Relaxed point defects in TaVO5 (Pnma)

Each is one defect in a periodic cell, named by the atoms that it adds and removes. Nearby atoms may have rearranged, and its site needn't be the most stable one. Unless it was free, the lattice is the bulk crystal's, which may come from another functional.

One O vacancy (O79Ta16V16, charge +2), loosely relaxed in r2SCAN:
111
Lattice="0 11.0999 6.9745 0 11.0999 -6.9745 -11.8946 0 6.9745" pbc="T T T"
O -0.734 12.501 -4.778
O -3.418 12.411 -3.848
O -5.919 11.176 -3.428
V -1.75 12.44 -3.375
V -1.848 6.898 -3.248
O -1.393 11.055 -2.468
O -1.394 5.511 -2.376
O -1.533 13.831 -2.412
O -1.587 8.277 -2.282
O -1.761 16.636 -2.212
O -4.939 9.726 -1.281
O -5.17 15.309 -1.271
Ta -0.658 9.669 -1.123
Ta -0.934 15.208 -1.054
Ta -0.573 4.172 -1.041
O -7.093 11.262 -0.905
O -2.344 4.075 -0.193
O -2.395 9.87 -0.168
V -7.393 12.744 -0.174
O -2.79 14.829 -0.109
O -11.65 11.162 -0.04
O -0.034 8.332 0.089
O -0.149 13.871 0.053
O -0.271 16.631 0.061
V -4.05 4.153 0.157
V -4.062 9.788 0.185
V -4.483 14.957 0.202
O -8.948 12.635 0.583
O -5.749 13.442 0.756
O -4.487 2.745 1.003
O -4.399 8.341 1.011
O -4.439 19.276 0.998
O -4.447 5.55 1.064
O -4.552 11.143 1.14
Ta -10.958 12.52 1.143
O -6.892 7.039 1.247
O -4.689 16.258 1.224
Ta -5.193 7.022 2.28
O -10.366 8.262 2.311
O -0.888 12.347 2.263
O -0.899 18.132 2.307
Ta -5.212 1.388 2.353
O -0.833 6.915 2.429
O -10.32 11.053 2.382
Ta -5.268 18.037 2.385
Ta -5.183 12.462 2.523
O -10.383 13.888 2.524
O -3.497 7.051 3.247
O -3.494 12.714 3.24
O -3.528 17.912 3.238
V -10.022 9.619 3.25
O -5.843 2.843 3.42
O -8.353 4.191 3.396
O -5.914 5.653 3.424
O -5.873 8.414 3.411
O -5.993 13.957 3.383
V -10.128 15.298 3.438
O -5.936 19.483 3.425
O -6.083 11.177 3.458
O -6.038 16.721 3.515
O -8.354 9.611 3.696
V -1.765 12.509 3.707
V -1.873 6.964 3.811
O -8.466 15.295 3.92
Ta -6.71 4.258 4.35
Ta -6.639 9.65 4.625
O -1.272 13.862 4.572
Ta -6.638 15.296 4.619
Ta -6.594 20.845 4.593
O -1.505 8.349 4.708
O -10.981 9.56 4.691
O -1.561 11.132 4.659
O -10.858 4.245 4.758
O -11.199 15.318 4.805
O -7.517 2.801 5.627
O -4.946 9.713 5.672
O -4.936 15.283 5.656
O -7.528 5.509 5.753
O -7.361 8.287 5.852
Ta -0.654 9.795 5.941
O -7.39 11.072 5.888
O -7.27 13.849 5.898
O -7.316 16.683 5.944
O -7.416 19.486 5.872
V -7.809 6.876 6.726
V -7.754 12.481 6.774
V -7.807 18.079 6.769
O -2.374 9.811 6.896
O -11.829 11.098 6.889
O -11.615 2.791 6.96
O -11.877 19.458 6.967
O -11.877 5.565 7.056
O -9.463 12.591 7.106
O -9.518 17.956 7.089
O -9.465 6.94 7.18
V -4.082 9.653 7.166
Ta -11.182 12.48 8.007
Ta -11.258 17.996 8.013
O -6.842 6.837 8.143
O -4.584 10.979 8.086
Ta -11.187 6.964 8.17
O -6.886 12.459 8.252
O -10.367 11.109 9.284
O -10.517 16.614 9.289
O -10.392 5.556 9.433
O -10.294 8.339 9.376
O -10.518 13.847 9.379
V -10.095 15.26 10.199
V -10.019 9.769 10.253
O -8.36 9.877 10.782
O -11.043 9.773 11.629

One O vacancy (O79Ta16V16, charge +1, atomic moments summing to 0.8 μB), loosely relaxed in r2SCAN:
111
Lattice="0 11.0999 6.9745 0 11.0999 -6.9745 -11.8946 0 6.9745" pbc="T T T"
O -0.908 12.487 -4.751
O -3.507 12.515 -3.669
V -1.815 6.965 -3.283
V -1.818 12.493 -3.288
O -1.443 5.548 -2.423
O -1.468 11.094 -2.393
O -1.411 13.875 -2.386
O -1.539 16.635 -2.35
O -1.439 8.329 -2.341
O -4.955 9.746 -1.255
O -5.075 15.057 -1.196
Ta -0.662 4.196 -1.106
Ta -0.669 9.739 -1.089
Ta -0.64 15.279 -1.116
O -7.383 11.008 -0.935
O -2.39 4.183 -0.176
V -7.727 12.508 -0.224
O -2.401 9.758 -0.141
O -2.38 15.187 -0.13
O 0 5.604 -0.019
O -0.023 16.722 -0.043
V -4.058 15.366 0.139
V -4.074 4.14 0.213
V -4.085 9.739 0.218
O -9.375 12.523 0.283
O -4.422 2.694 1.027
O -4.442 19.318 1.014
O -4.473 8.325 1.069
O -4.504 11.146 1.124
Ta -11.176 12.515 1.095
O -6.636 12.765 1.115
O -4.489 5.491 1.173
O -4.536 16.563 1.233
O -6.868 6.888 1.268
O -0.925 18.108 2.22
O -0.865 6.925 2.291
O -0.806 12.482 2.288
Ta -5.24 1.39 2.39
Ta -5.235 6.94 2.377
O -10.404 8.314 2.394
O -10.423 11.09 2.364
O -10.419 13.868 2.423
Ta -5.238 18.084 2.427
Ta -5.304 12.378 2.497
O -3.481 12.652 3.081
V -10.043 4.205 3.247
O -3.49 6.99 3.269
V -10.045 9.714 3.279
O -5.799 14.021 3.332
V -10.007 15.273 3.274
O -3.507 18.086 3.326
O -5.908 2.892 3.359
O -5.903 8.412 3.418
O -5.892 19.56 3.423
O -5.995 0.123 3.594
O -8.348 4.301 3.61
O -5.898 5.662 3.631
O -6.03 11.179 3.625
O -5.961 16.766 3.581
V -1.829 6.944 3.718
O -8.358 9.707 3.681
V -1.828 12.53 3.66
O -8.322 15.236 3.658
Ta -6.653 4.17 4.536
O -1.473 8.334 4.625
O -1.604 11.122 4.578
O -1.454 13.888 4.598
Ta -6.585 15.265 4.569
Ta -6.618 20.841 4.625
O -10.944 4.189 4.71
Ta -6.678 9.599 4.665
O -10.953 9.727 4.739
O -10.931 15.329 4.732
O -7.475 2.653 5.639
O -5.001 9.723 5.726
O -7.255 13.733 5.733
O -4.973 15.284 5.723
O -7.343 8.179 5.819
O -7.295 19.331 5.836
Ta -0.705 9.771 5.855
O -7.433 16.54 5.926
O -7.405 5.398 6.003
O -7.45 10.96 5.968
V -7.739 12.448 6.737
V -7.773 6.839 6.813
O -2.413 9.76 6.827
V -7.76 17.984 6.764
O -11.874 11.161 6.949
O -11.823 2.826 6.973
O -11.859 8.38 7.02
O -11.848 13.933 7.002
O -11.853 19.51 6.953
O -9.454 6.924 7.132
O -9.428 12.576 7.076
O -9.449 18.07 7.134
V -4.099 9.682 7.19
Ta -11.2 18.09 8.037
Ta -11.184 6.959 8.086
Ta -11.122 12.515 8.051
O -4.53 11.005 8.167
O -6.859 12.49 8.208
O -6.892 6.939 8.272
O -10.358 5.546 9.318
O -10.297 11.1 9.256
O -10.472 16.659 9.301
O -10.348 8.315 9.364
O -10.339 13.878 9.355
V -10.021 9.736 10.23
O -8.369 9.734 10.742
O -11.039 9.812 11.612
O -11.863 11.175 13.882

One Ta vacancy (O80Ta15V16, charge -5), loosely relaxed in r2SCAN:
111
Lattice="0 11.0999 6.9745 0 11.0999 -6.9745 -11.8946 0 6.9745" pbc="T T T"
O -1.287 12.481 -4.714
O -3.677 12.493 -3.447
V -1.901 12.478 -3.245
O -1.567 5.495 -2.521
O -1.448 11.016 -2.387
O -1.422 13.919 -2.365
O -1.551 16.69 -2.266
O -1.524 8.242 -2.232
O -4.929 9.646 -1.354
O -4.928 15.34 -1.353
Ta -0.675 9.706 -1.13
O -7.299 11.041 -1.075
Ta -0.674 15.265 -1.134
Ta -0.648 4.016 -1.014
O -0.019 5.663 -0.163
V -7.796 12.488 -0.209
O -2.428 4.233 -0.081
O -2.44 9.747 -0.106
O -9.381 12.491 -0.088
O -2.438 15.217 -0.107
O -0.014 11.132 -0.015
O -0.035 8.401 0.123
O -0.06 16.616 0.086
V -4.096 4.155 0.216
V -4.124 9.705 0.163
V -4.121 15.275 0.163
O -4.603 5.566 1.035
O -4.609 11.112 1
O -4.618 13.872 0.999
O -4.6 19.414 1.039
O -4.471 2.759 1.141
O -4.544 8.319 1.062
O -4.53 16.664 1.066
O -6.982 7.005 1.333
O -7.024 12.486 1.386
O -0.885 6.822 2.258
O -10.334 8.295 2.269
Ta -5.341 12.491 2.313
O -0.821 12.492 2.316
O -0.886 18.155 2.261
Ta -5.222 1.391 2.427
Ta -5.276 6.921 2.384
Ta -5.271 18.058 2.386
O -10.349 11.023 2.559
O -10.324 13.898 2.605
O -3.511 12.503 3.126
O -3.533 6.886 3.221
O -3.531 18.105 3.23
V -10.013 9.657 3.304
V -10.016 15.299 3.297
O -6.024 2.798 3.444
O -5.968 5.561 3.474
O -5.875 8.326 3.525
O -5.886 11.102 3.496
O -5.897 13.877 3.493
O -5.87 16.653 3.526
O -5.969 19.417 3.475
O -8.383 4.234 3.706
V -1.855 6.928 3.688
O -8.286 9.663 3.731
V -1.885 12.483 3.685
O -8.29 15.335 3.728
V -1.852 18.032 3.692
O -1.551 8.341 4.487
O -11.021 4.1 4.635
Ta -6.659 4.144 4.615
Ta -6.598 9.72 4.589
O -1.626 11.08 4.594
O -1.598 13.848 4.641
Ta -6.602 15.26 4.588
Ta -6.66 20.836 4.614
O -10.963 9.558 4.793
O -10.965 15.428 4.784
O -4.908 9.802 5.695
O -4.912 15.174 5.693
O -7.295 2.835 5.9
O -7.374 5.586 5.885
O -7.339 11.095 5.899
O -7.346 13.883 5.895
O -7.375 19.392 5.881
O -7.254 8.36 5.975
Ta -0.653 9.87 5.951
O -7.256 16.618 5.976
V -7.777 6.963 6.793
V -7.765 12.489 6.774
V -7.78 18.016 6.791
O -2.425 9.645 6.897
O -11.882 19.369 6.86
O -11.857 2.869 7.03
O -9.474 7.035 7.041
O 0 11.085 6.965
O -11.88 13.882 6.989
O -9.476 17.942 7.04
O -9.465 12.484 7.057
V -4.093 9.725 7.193
Ta -11.218 6.888 8.026
Ta -11.181 12.487 8.049
Ta -11.218 18.087 8.031
O -4.469 11.122 8.117
O -6.917 12.492 8.247
O -6.976 6.873 8.308
O -10.362 5.52 9.19
O -10.327 11.071 9.251
O -10.301 13.856 9.286
O -10.417 16.649 9.323
O -10.394 8.276 9.355
V -10.054 9.69 10.213
V -10.053 15.263 10.216
O -6.022 11.082 10.417
O -8.383 9.651 10.677
O -11.021 9.769 11.605

One Ta vacancy (O80Ta15V16, charge -4, atomic moments summing to 0.9 μB), loosely relaxed in r2SCAN:
111
Lattice="0 11.0999 6.9745 0 11.0999 -6.9745 -11.8946 0 6.9745" pbc="T T T"
O -1.253 12.492 -4.686
O -3.655 12.493 -3.444
V -1.833 6.884 -3.245
V -1.883 12.48 -3.223
O -1.479 5.476 -2.397
O -1.434 11.014 -2.366
O -1.54 8.259 -2.29
O -1.413 13.919 -2.333
O -1.567 16.671 -2.318
O -4.939 9.649 -1.352
O -4.942 15.336 -1.351
Ta -0.659 3.958 -1.076
Ta -0.678 9.695 -1.122
O -7.325 11.049 -1.104
Ta -0.68 15.278 -1.117
O -0.112 2.473 -0.215
V -7.822 12.493 -0.231
O -2.398 4.167 -0.118
O -2.435 9.752 -0.104
O -9.407 12.486 -0.097
O -2.436 15.219 -0.101
O -0.101 8.241 0.027
O -0.119 16.767 -0.006
V -4.069 4.156 0.234
V -4.126 9.713 0.161
V -4.127 15.275 0.161
O -4.625 11.117 0.99
O -4.637 13.879 0.998
O -4.5 5.576 1.083
O -4.537 8.329 1.065
O -4.527 16.667 1.058
O -4.512 19.422 1.089
O -4.451 2.77 1.158
O -6.94 6.982 1.313
O -7.047 12.489 1.367
O -0.873 12.484 2.222
O -0.893 6.874 2.293
Ta -5.374 12.492 2.301
O -0.89 18.099 2.29
Ta -5.211 1.392 2.442
Ta -5.249 6.935 2.395
O -10.3 8.164 2.409
Ta -5.25 18.05 2.392
O -10.448 10.893 2.464
O -10.408 13.998 2.526
O -3.527 12.495 3.091
O -3.509 6.998 3.276
V -10.021 9.616 3.32
V -10.021 15.324 3.327
O -3.508 18.003 3.271
O -6.022 2.795 3.451
O -5.93 5.56 3.473
O -5.901 8.323 3.527
O -5.877 11.101 3.498
O -5.886 13.873 3.506
O -5.886 16.649 3.519
O -5.94 19.411 3.482
V -1.901 12.474 3.604
O -8.378 4.267 3.657
V -1.833 6.975 3.736
O -8.292 9.722 3.717
O -8.29 15.279 3.725
O -1.62 11.048 4.487
O -1.596 13.871 4.524
Ta -6.664 4.154 4.605
O -1.45 8.352 4.619
Ta -6.608 9.727 4.589
Ta -6.604 15.259 4.591
Ta -6.659 20.831 4.606
O -10.99 4.134 4.67
O -10.955 9.563 4.819
O -10.957 15.411 4.822
O -4.93 9.77 5.731
O -4.932 15.211 5.736
O -7.335 2.846 5.878
O -7.381 5.598 5.87
Ta -0.658 9.928 5.907
O -7.333 11.103 5.902
O -7.343 13.888 5.906
O -7.38 19.397 5.881
O -7.312 8.368 5.96
O -7.301 16.626 5.956
O -0.142 11.44 6.715
V -7.787 6.965 6.793
V -7.75 12.493 6.782
V -7.784 18.023 6.793
O -2.398 9.71 6.862
O -11.832 5.382 7.012
O -11.862 11.078 6.983
O -11.845 13.932 7.021
O -11.809 19.628 7.049
O -9.489 6.992 7.073
O -9.452 12.486 7.082
O -9.488 17.989 7.065
V -4.072 9.733 7.205
Ta -11.223 6.848 8.046
Ta -11.165 12.487 8.044
Ta -11.222 18.129 8.039
O -4.45 11.128 8.12
O -6.888 12.494 8.246
O -6.938 6.899 8.285
O -10.475 16.573 9.243
O -10.331 5.634 9.336
O -10.454 8.344 9.293
O -10.349 11.111 9.315
O -10.325 13.81 9.35
V -10.056 9.698 10.217
V -10.055 15.257 10.207
O -6.013 11.077 10.414
O -8.377 9.623 10.637
O -10.986 9.748 11.654

One V vacancy (O80Ta16V15, charge -5), relaxed in r2SCAN:
111
Lattice="0 11.0999 6.9745 0 11.0999 -6.9745 -11.8946 0 6.9745" pbc="T T T"
O -0.954 12.486 -4.796
O -3.477 12.489 -3.687
O -5.853 11.076 -3.453
V -1.874 12.486 -3.308
O -1.472 5.55 -2.361
O -1.42 8.328 -2.431
O -1.472 11.071 -2.4
O -1.469 13.902 -2.402
O -1.423 16.647 -2.426
O -5.017 9.699 -1.208
O -5.017 15.274 -1.209
Ta -0.708 4.137 -1.114
Ta -0.68 9.769 -1.099
O -7.419 11.125 -1.128
Ta -0.681 15.203 -1.098
O -2.423 9.665 -0.195
V -7.779 12.492 -0.201
O -2.424 15.3 -0.194
O -2.387 4.094 -0.147
O -0.004 5.532 0.005
O -0.007 8.304 -0.034
O -0.056 11.075 0.037
O -0.058 13.897 0.038
O -0.006 16.667 -0.035
O -0.001 19.439 0.002
V -4.109 4.181 0.187
V -4.089 9.711 0.233
O -9.454 12.482 0.212
V -4.091 15.277 0.233
O -4.61 2.782 1.014
O -4.423 5.542 1.118
O -4.439 8.307 1.119
O -4.432 11.109 1.12
Ta -11.211 12.486 1.12
O -4.449 13.899 1.146
O -4.426 16.701 1.092
O -4.44 19.458 1.138
O -6.861 6.894 1.212
O -6.84 12.489 1.231
O -0.959 6.984 2.21
O -1.007 12.484 2.232
O -0.957 17.987 2.209
Ta -5.293 7 2.435
O -10.477 8.304 2.405
O -10.446 11.101 2.385
O -10.444 13.871 2.384
Ta -5.292 17.971 2.436
Ta -5.27 12.488 2.47
V -10.03 4.163 3.27
O -3.518 6.911 3.345
V -10.049 9.704 3.287
V -10.049 15.268 3.288
O -3.517 18.064 3.344
O -3.535 12.49 3.363
O -5.934 16.636 3.431
O -5.87 2.77 3.544
O -5.951 5.543 3.506
O -5.952 8.306 3.457
O -5.954 11.091 3.484
O -5.976 13.846 3.523
O -5.964 19.402 3.531
O -8.383 9.689 3.605
O -8.384 15.282 3.609
O -8.352 4.165 3.657
V -1.842 6.936 3.689
V -1.823 12.487 3.661
V -1.84 18.038 3.688
Ta -6.592 4.123 4.56
O -1.471 8.326 4.61
O -1.417 11.074 4.567
O -1.414 13.902 4.563
Ta -6.59 20.849 4.559
O -10.938 4.193 4.729
O -10.925 9.719 4.766
Ta -6.729 9.854 4.784
Ta -6.732 15.129 4.792
O -10.926 15.254 4.766
O -4.937 9.561 5.676
O -4.933 15.416 5.672
O -7.425 16.843 5.714
O -7.443 8.176 5.75
O -7.436 2.778 5.869
O -7.442 5.442 5.938
Ta -0.708 9.735 5.86
O -7.343 10.932 5.995
O -7.362 14.106 6.042
O -7.457 19.568 5.962
V -7.794 18.112 6.747
V -7.796 6.878 6.751
O -2.387 9.77 6.827
O -11.844 0.003 6.946
O -11.843 2.769 6.945
O -9.604 12.487 6.872
O -9.49 6.909 7.148
O -9.488 18.058 7.145
V -4.11 9.703 7.163
O -4.594 11.118 7.971
Ta -10.944 12.486 7.953
Ta -11.214 18.034 8.049
Ta -11.217 6.938 8.051
O -6.865 6.98 8.193
O -7.153 12.48 8.53
Ta -5.541 12.487 9.145
O -10.416 8.322 9.334
O -10.415 16.65 9.333
O -10.476 5.568 9.38
O -10.397 11.103 9.362
O -10.399 13.867 9.365
V -10.028 9.709 10.243
O -8.351 9.709 10.629
O -10.938 9.682 11.703

One V vacancy (O80Ta16V15, charge -4, atomic moments summing to 0.9 μB), relaxed in r2SCAN:
111
Lattice="0 11.0999 6.9745 0 11.0999 -6.9745 -11.8946 0 6.9745" pbc="T T T"
O -0.95 12.481 -4.758
O -3.487 12.495 -3.64
O -5.896 11.059 -3.452
V -1.88 12.483 -3.275
O -1.463 5.554 -2.364
O -1.451 8.324 -2.429
O -1.497 11.064 -2.368
O -1.477 13.895 -2.368
O -1.458 16.638 -2.434
O -5.027 9.641 -1.232
O -5.025 15.331 -1.233
Ta -0.722 4.141 -1.101
Ta -0.691 9.756 -1.089
O -7.43 11.096 -1.115
Ta -0.682 15.213 -1.092
O -2.431 9.578 -0.187
V -7.8 12.496 -0.216
O -2.423 15.358 -0.191
O -2.405 4.167 -0.125
O -0.089 11.072 0.05
O -0.057 13.908 0.047
O -0.001 16.683 -0.042
V -4.117 4.222 0.238
V -4.098 9.705 0.203
O -9.47 12.478 0.203
V -4.094 15.296 0.202
O -4.387 11.179 0.978
O -4.426 13.868 1.039
O -4.562 2.839 1.118
O -4.468 5.621 1.101
Ta -11.23 12.483 1.129
O -4.476 16.665 1.129
O -4.495 19.431 1.15
O -4.522 8.392 1.191
O -6.86 12.479 1.21
O -6.893 6.93 1.259
O -0.947 6.955 2.211
O -0.952 18.012 2.211
O -0.958 12.491 2.285
O -10.416 8.3 2.4
O -10.441 11.09 2.382
Ta -5.213 12.479 2.355
O -10.43 13.867 2.388
Ta -5.322 7.045 2.483
Ta -5.318 17.931 2.473
O -3.535 6.953 3.341
V -10.042 9.706 3.294
O -5.85 11.007 3.324
O -3.519 12.484 3.299
V -10.036 15.261 3.288
O -3.537 18.026 3.343
O -5.891 13.891 3.383
O -5.942 5.525 3.46
O -5.973 16.588 3.506
O -5.971 19.394 3.507
O -5.927 2.765 3.575
O -6.005 8.328 3.567
O -8.378 4.197 3.682
V -1.848 6.932 3.683
O -8.377 9.737 3.674
V -1.825 12.484 3.684
O -8.373 15.244 3.674
V -1.85 18.035 3.685
Ta -6.619 4.152 4.567
O -1.454 8.307 4.613
O -1.468 11.064 4.598
O -1.47 13.897 4.61
Ta -6.617 20.824 4.561
O -10.97 4.15 4.728
O -10.953 9.708 4.749
Ta -6.685 9.964 4.734
Ta -6.685 15.024 4.739
O -10.947 15.27 4.744
O -7.159 11.449 5.632
O -4.981 9.657 5.73
O -7.192 13.575 5.696
O -4.977 15.329 5.726
O -7.382 5.687 5.811
O -7.455 2.831 5.907
Ta -0.72 9.727 5.872
O -7.445 16.512 5.938
O -7.41 19.339 5.852
O -7.467 8.512 5.969
V -7.778 7.029 6.756
O -2.404 9.7 6.844
V -7.781 17.969 6.764
O -11.887 8.297 6.94
O -9.601 12.461 6.882
O -11.88 0.007 6.962
O -11.877 2.772 6.974
O -11.87 5.528 6.974
O -11.868 19.451 6.987
O -9.466 6.948 7.144
V -4.116 9.691 7.213
O -9.47 18.015 7.15
O -4.525 11.114 8.047
Ta -10.954 12.481 7.953
Ta -11.204 6.933 8.052
Ta -11.209 18.035 8.056
O -6.888 6.948 8.224
O -7.071 12.485 8.443
Ta -5.511 12.493 9.185
O -10.387 11.095 9.35
O -10.448 16.642 9.347
O -10.416 5.558 9.36
O -10.437 8.314 9.353
O -10.369 13.861 9.351
V -10.051 15.256 10.25
V -10.05 9.707 10.251
O -8.375 9.684 10.652
O -10.965 9.711 11.707

One interstitial O atom (O81Ta16V16, charge -2), loosely relaxed in r2SCAN:
113
Lattice="0 11.0999 6.9745 0 11.0999 -6.9745 -11.8946 0 6.9745" pbc="T T T"
O -1.019 12.373 -4.802
O -3.559 12.492 -3.636
O -5.926 11.094 -3.449
V -1.861 12.46 -3.306
O -1.455 13.877 -2.478
O -1.437 16.672 -2.455
O -1.469 8.352 -2.429
O -1.477 11.101 -2.372
O -1.48 5.562 -2.339
Ta -0.462 15.259 -1.365
O -5.042 9.683 -1.222
O -5.045 15.26 -1.247
Ta -0.691 4.159 -1.071
Ta -0.676 9.692 -1.093
O -7.436 11.08 -1.096
O -2.45 15.257 -0.268
O -2.427 9.706 -0.19
V -7.812 12.478 -0.209
O -2.391 4.159 -0.078
O -0.014 8.294 -0.054
O -0.007 13.863 -0.065
O -0.002 2.755 -0.007
O -0.002 19.414 -0.007
V -4.095 4.16 0.216
V -4.104 9.702 0.22
O -9.486 12.45 0.181
V -4.049 15.258 0.187
O -4.543 2.757 1.083
O -4.54 5.561 1.087
O -4.458 8.308 1.124
O -4.47 11.088 1.123
O -4.425 13.85 1.117
O -4.421 16.667 1.116
O -4.458 19.431 1.131
Ta -11.21 12.501 1.153
O -6.866 12.48 1.234
O -6.926 7.054 1.309
O -8.72 15.289 1.361
O -1.025 7.045 2.169
O -0.956 12.52 2.223
O -0.957 17.994 2.225
O -10.452 11.025 2.336
Ta -5.272 1.387 2.402
Ta -5.271 6.931 2.403
O -10.427 8.263 2.383
Ta -5.253 12.529 2.374
O -10.538 13.762 2.438
Ta -5.251 17.986 2.373
V -9.651 15.275 2.683
O -3.56 6.915 3.344
V -10.056 9.659 3.257
O -3.532 12.467 3.338
O -3.532 18.039 3.343
O -5.973 2.783 3.467
O -5.979 5.537 3.467
O -5.925 8.324 3.524
O -5.951 11.106 3.483
O -5.943 13.874 3.506
O -5.948 16.642 3.502
O -5.949 19.409 3.481
O -8.364 9.689 3.633
O -8.385 4.153 3.65
V -1.863 6.97 3.669
V -1.848 12.498 3.695
V -1.848 18.034 3.697
O -8.357 15.253 3.922
Ta -6.648 4.159 4.616
O -1.495 8.349 4.579
Ta -6.646 9.731 4.576
O -1.452 11.102 4.571
O -1.498 13.893 4.606
O -10.906 15.255 4.62
Ta -6.638 15.259 4.645
Ta -6.644 20.783 4.574
O -10.977 4.161 4.743
O -10.961 9.704 4.719
O -4.877 15.264 5.685
O -7.445 2.746 5.822
O -7.452 5.566 5.821
O -5.046 9.723 5.756
O -7.442 8.331 5.873
Ta -0.675 9.726 5.881
O -7.457 11.091 5.86
O -7.455 19.425 5.859
O -7.244 13.866 6.004
O -7.253 16.648 6.003
V -7.815 6.936 6.765
O -2.428 9.72 6.781
V -7.784 12.468 6.802
V -7.785 18.049 6.801
O -11.885 16.629 6.931
O -11.877 5.53 7
O -11.877 11.076 6.991
O -9.471 12.542 7.138
O -9.471 17.984 7.14
O -9.487 6.971 7.163
V -4.104 9.716 7.195
Ta -11.241 12.542 8.029
Ta -11.242 17.975 8.029
Ta -11.213 6.919 8.131
O -4.464 11.112 8.093
O -6.858 6.941 8.201
O -6.929 12.36 8.286
O -10.47 8.429 9.284
O -10.458 13.891 9.344
O -10.408 11.187 9.378
O -10.441 16.656 9.365
O -10.528 5.699 9.45
V -10.056 9.772 10.229
V -10.065 15.264 10.258
O -8.364 9.72 10.608
O -10.961 9.715 11.69
O -11.89 11.093 13.92

One interstitial O atom (O81Ta16V16, charge -1, atomic moments summing to 0.8 μB), loosely relaxed in r2SCAN:
113
Lattice="0 11.0999 6.9745 0 11.0999 -6.9745 -11.8946 0 6.9745" pbc="T T T"
O -0.941 12.467 -4.737
O -3.538 12.427 -3.693
O -5.945 11.094 -3.477
V -1.827 6.94 -3.274
V -1.865 12.478 -3.289
O -1.459 8.378 -2.459
O -1.577 13.906 -2.423
O -1.509 16.684 -2.374
O -1.444 5.597 -2.298
O -1.449 11.13 -2.346
O -5.004 15.263 -1.261
Ta -0.545 15.25 -1.315
O -5.029 9.71 -1.246
Ta -0.665 4.165 -1.063
Ta -0.68 9.707 -1.094
O -7.422 11.081 -1.104
O -2.427 9.699 -0.197
V -7.794 12.473 -0.215
O -2.424 15.26 -0.21
O -2.382 4.169 -0.092
O -0.044 8.258 -0.065
O -0.013 13.833 -0.098
O -0.015 19.394 -0.02
V -4.083 4.16 0.213
V -4.109 9.706 0.203
O -9.48 12.431 0.171
V -4.043 15.259 0.192
O -4.514 2.764 1.084
O -4.534 5.557 1.074
O -4.487 8.308 1.088
O -4.465 11.09 1.118
Ta -11.201 12.451 1.101
O -4.433 13.854 1.111
O -4.426 16.667 1.11
O -4.478 19.429 1.112
O -6.86 12.472 1.23
O -6.935 7.027 1.302
O -9.091 15.104 1.327
O -0.966 6.957 2.217
O -0.949 12.54 2.232
O -0.94 17.968 2.226
O -10.449 11.023 2.345
Ta -5.277 1.38 2.382
Ta -5.282 6.936 2.385
O -10.445 8.267 2.381
Ta -5.238 12.519 2.368
Ta -5.225 18 2.369
O -10.451 13.733 2.472
V -9.825 15.313 2.93
V -10.042 4.172 3.281
O -3.544 6.936 3.289
V -10.06 9.655 3.264
O -3.531 12.487 3.345
O -3.514 18.031 3.338
O -5.938 2.778 3.471
O -5.962 5.54 3.47
O -5.928 8.325 3.508
O -5.953 11.11 3.477
O -5.97 13.881 3.479
O -5.934 16.644 3.497
O -5.94 19.41 3.475
O -8.367 9.673 3.635
O -8.367 4.145 3.663
V -1.867 6.958 3.675
V -1.842 12.513 3.705
O -8.378 15.335 3.889
O -11.017 15.226 4.533
Ta -6.618 4.154 4.61
O -1.502 8.366 4.552
Ta -6.646 9.735 4.564
O -1.445 11.117 4.579
O -1.485 13.903 4.62
Ta -6.598 15.265 4.634
Ta -6.643 20.781 4.564
O -10.966 4.166 4.736
O -10.954 9.701 4.736
O -5.029 9.716 5.724
O -4.899 15.248 5.681
O -7.413 2.748 5.834
O -7.42 5.551 5.848
O -7.412 8.332 5.881
Ta -0.694 9.694 5.862
O -7.449 11.088 5.859
O -7.304 13.871 5.946
O -7.433 19.425 5.86
O -7.272 16.646 5.981
V -7.785 6.937 6.766
O -2.432 9.711 6.777
V -7.794 12.475 6.779
V -7.785 18.047 6.787
O -11.851 16.598 6.929
O -11.875 2.749 6.978
O -11.863 11.04 7.033
O -0.025 11.077 6.969
O -11.828 5.492 7.06
O -9.481 12.528 7.127
O -9.476 17.999 7.12
O -9.466 6.951 7.169
V -4.113 9.714 7.173
Ta -11.233 12.538 8.042
Ta -11.225 17.969 8.031
Ta -11.193 6.955 8.1
O -4.492 11.113 8.052
O -6.861 6.913 8.216
O -6.925 12.411 8.259
O -10.491 8.484 9.248
O -10.447 13.918 9.315
O -10.396 11.23 9.419
O -10.4 16.673 9.366
O -10.412 5.802 9.54
V -10.059 9.791 10.237
O -8.369 9.711 10.612
O -10.965 9.715 11.7
